Relaxed crystal structures

Cu2ZnSnTe3Se (Cm), relaxed in r2SCAN+rVV10:
{"group": "Cm", "cell": {"a": 8.444, "b": 8.486, "c": 7.312, "beta": 125.16}, "sites": [["Cu", "4b", 0, 0.2371, 0], ["Zn", "2a", 0.48, 0, 0.4782], ["Sn", "2a", 0.0043, 0, 0.483], ["Te", "2a", 0.5993, 0, 0.2122], ["Te", "4b", 0.1306, 0.2619, 0.7618], ["Se", "2a", 0.1218, 0, 0.2209]]}

Hg2ZnTeSe2 (I-4m2), relaxed in r2SCAN+rVV10:
{"group": "I-4m2", "cell": {"a": 4.3, "c": 18.425}, "sites": [["Zn", "2a", 0, 0, 0], ["Hg", "4e", 0, 0, 0.3463], ["Te", "2d", 0, 0.5, 0.75], ["Se", "4f", 0, 0.5, 0.0678]]}

HgZnTe2 (I-42d), relaxed in r2SCAN+rVV10:
{"group": "I-42d", "cell": {"a": 6.312, "c": 12.512}, "sites": [["Hg", "4a", 0, 0, 0], ["Zn", "4b", 0, 0, 0.5], ["Te", "8d", 0.2757, 0.25, 0.125]]}

Bi2ZnTe2S2 (R-3m), relaxed in r2SCAN+rVV10:
{"group": "R-3m", "cell": {"a": 4.146, "c": 80.227}, "sites": [["Zn", "6c", 0, 0, 0.3466], ["S", "6c", 0, 0, 0.6841], ["Te", "6c", 0, 0, 0.3901], ["Bi", "6c", 0, 0, 0.0795], ["S", "6c", 0, 0, 0.7684], ["Bi", "6c", 0, 0, 0.4573], ["Te", "6c", 0, 0, 0.1467]]}

ZnGa2Ge2Te2S (P-3m1), relaxed in r2SCAN+rVV10:
{"group": "P-3m1", "cell": {"a": 4.013, "c": 29.456}, "sites": [["Zn", "2d", "1/3", "2/3", 0.036], ["S", "2d", "2/3", "1/3", 0.0495], ["Te", "2d", "1/3", "2/3", 0.1614], ["Ga", "2c", 0, 0, 0.2045], ["Ge", "2c", 0, 0, 0.2868], ["Ge", "2d", "2/3", "1/3", 0.3144], ["Ga", "2d", "2/3", "1/3", 0.3967], ["Te", "2d", "1/3", "2/3", 0.4401]]}

Bi6Zn2Te4Se2S5 (P-3m1), relaxed in r2SCAN+rVV10:
{"group": "P-3m1", "cell": {"a": 4.136, "c": 36.256}, "sites": [["Zn", "2d", "1/3", "2/3", 0.0296], ["S", "2d", "2/3", "1/3", 0.0385], ["Se", "2d", "1/3", "2/3", 0.1193], ["Bi", "2c", 0, 0, 0.162], ["S", "2d", "2/3", "1/3", 0.2118], ["Bi", "2d", "1/3", "2/3", 0.2611], ["Te", "2c", 0, 0, 0.3117], ["Te", "2d", "2/3", "1/3", 0.4003], ["Bi", "2d", "1/3", "2/3", 0.4507], ["S", "1b", 0, 0, 0.5]]}

Zn2Sb6Te4Se5S2 (P-3m1), relaxed in r2SCAN+rVV10:
{"group": "P-3m1", "cell": {"a": 4.088, "c": 36.269}, "sites": [["Zn", "2d", "1/3", "2/3", 0.0296], ["S", "2d", "2/3", "1/3", 0.0391], ["Se", "2d", "1/3", "2/3", 0.1208], ["Sb", "2c", 0, 0, 0.162], ["Se", "2d", "2/3", "1/3", 0.2131], ["Sb", "2d", "1/3", "2/3", 0.2637], ["Te", "2c", 0, 0, 0.313], ["Te", "2d", "2/3", "1/3", 0.4004], ["Sb", "2d", "1/3", "2/3", 0.4494], ["Se", "1b", 0, 0, 0.5]]}

Bi2Zn2Sb4Te4Se2S5 (P-3m1), relaxed in r2SCAN+rVV10:
{"group": "P-3m1", "cell": {"a": 4.083, "c": 35.943}, "sites": [["Zn", "2d", "1/3", "2/3", 0.0297], ["S", "2d", "2/3", "1/3", 0.0396], ["Se", "2d", "1/3", "2/3", 0.1223], ["Bi", "2c", 0, 0, 0.1661], ["S", "2d", "2/3", "1/3", 0.217], ["Sb", "2d", "1/3", "2/3", 0.2643], ["Te", "2c", 0, 0, 0.3138], ["Te", "2d", "2/3", "1/3", 0.4034], ["Sb", "2d", "1/3", "2/3", 0.4528], ["S", "1b", 0, 0, 0.5]]}

Bi2Zn2Sb4Te4Se3S4 (P-3m1), relaxed in r2SCAN+rVV10:
{"group": "P-3m1", "cell": {"a": 4.094, "c": 36.081}, "sites": [["Zn", "2d", "1/3", "2/3", 0.0296], ["S", "2d", "2/3", "1/3", 0.0393], ["Se", "2d", "1/3", "2/3", 0.1215], ["Bi", "2c", 0, 0, 0.165], ["S", "2d", "2/3", "1/3", 0.2155], ["Sb", "2d", "1/3", "2/3", 0.2625], ["Te", "2c", 0, 0, 0.3117], ["Te", "2d", "2/3", "1/3", 0.4001], ["Sb", "2d", "1/3", "2/3", 0.4492], ["Se", "1b", 0, 0, 0.5]]}

Bi6Zn2Te4Se2S5 (P3m1), relaxed in r2SCAN+rVV10:
{"group": "P3m1", "cell": {"a": 4.11, "c": 36.552}, "sites": [["Se", "1b", "1/3", "2/3", 0], ["Bi", "1a", 0, 0, 0.0422], ["S", "1c", "2/3", "1/3", 0.093], ["Bi", "1b", "1/3", "2/3", 0.1412], ["Te", "1a", 0, 0, 0.192], ["Te", "1c", "2/3", "1/3", 0.2791], ["Bi", "1b", "1/3", "2/3", 0.3292], ["S", "1a", 0, 0, 0.3795], ["Bi", "1c", "2/3", "1/3", 0.4277], ["Te", "1b", "1/3", "2/3", 0.4784], ["Te", "1a", 0, 0, 0.5656], ["Bi", "1c", "2/3", "1/3", 0.6158], ["S", "1b", "1/3", "2/3", 0.6662], ["Bi", "1a", 0, 0, 0.7146], ["Se", "1c", "2/3", "1/3", 0.7577], ["Zn", "1c", "2/3", "1/3", 0.8344], ["S", "1b", "1/3", "2/3", 0.8392], ["Zn", "1b", "1/3", "2/3", 0.9108], ["S", "1a", 0, 0, 0.9187]]}
